Crystal record: GdAgO (P4/nmm)

This crystal was derived from LaAuO (P4/nmm; itself a constructed crystal) by replacing Au by Ag, then replacing La by Lu, then replacing Lu by Gd.

PBEsol: plane-wave DFT, gave the structure
HSE06: hybrid DFT, relaxed for itself
MACE-MPA-0: machine-learned potential, relaxed for itself

Computing times, on virtual CPUs of a shared AMD EPYC server
Method | k-points | One run
PBEsol | 10×10×5 | 89 s on 1 CPU
r2SCAN | 10×10×5 | 2 min on 1 CPU
HISS | 8×8×4 | 67 s on 8 CPUs
HSE06 | 8×8×4 | 1.7 min on 12 CPUs
MACE-MPA-0 | n/a | under 1 s on 1 CPU
One run is the wall time to compute the 6-atom cell from scratch, at fixed geometry with those k-points, plus any analysis of its bands, orbitals and charges, which differs between methods.

PBEsol: Without U the 4f levels lie too near the Fermi level. HSE06: An open 4f shell can settle in one of several states, which need not be the lowest. HSE06 tends to make a metal's bands too wide and its moments too large, so a GGA is often nearer to measurement. The density of states is a broadened average over interpolated bands, and can be 20% or more from the value at the Fermi level itself. Bulk GdAgO was computed with parallel spins. At its relaxed geometry under PBEsol, the lower of two antiparallel starts ends within 15 meV per magnetic atom, so the true order is left open.

The crystal is tetragonal (P4/nmm). Its primitive cell in fractional coordinates:
a, b, c = 3.843, 3.843, 7.446 Å; α, β, γ = 90°, 90°, 90°
O 0 0 0
O 0.5 0.5 0
Gd 0.5 0 0.1536
Gd 0 0.5 0.8464
Ag 0.5 0 0.5621
Ag 0 0.5 0.4379

At 0 K, PBEsol finds no imaginary vibration at the zone centre, though MACE-MPA-0 finds a vibration that is very soft or unstable.

Property | Method and value
Formation energy (eV/atom) | PBEsol gives −2.019, HSE06 gives −2.018, MACE-MPA-0 gives −2.065
Spin moment per atom (μB) | PBEsol gives 2.32, HSE06 gives 2.34
Volume per atom (Å³) | PBEsol gives 18.33, HSE06 gives 19.37, MACE-MPA-0 gives 19.38
Bulk modulus (GPa) | PBEsol gives 74, MACE-MPA-0 gives 68
Density of states at E_F (states/eV per atom) | PBEsol gives 0.15, HSE06 gives 0.10

It has no band gap in PBEsol. It has none in HISS or HSE06 either.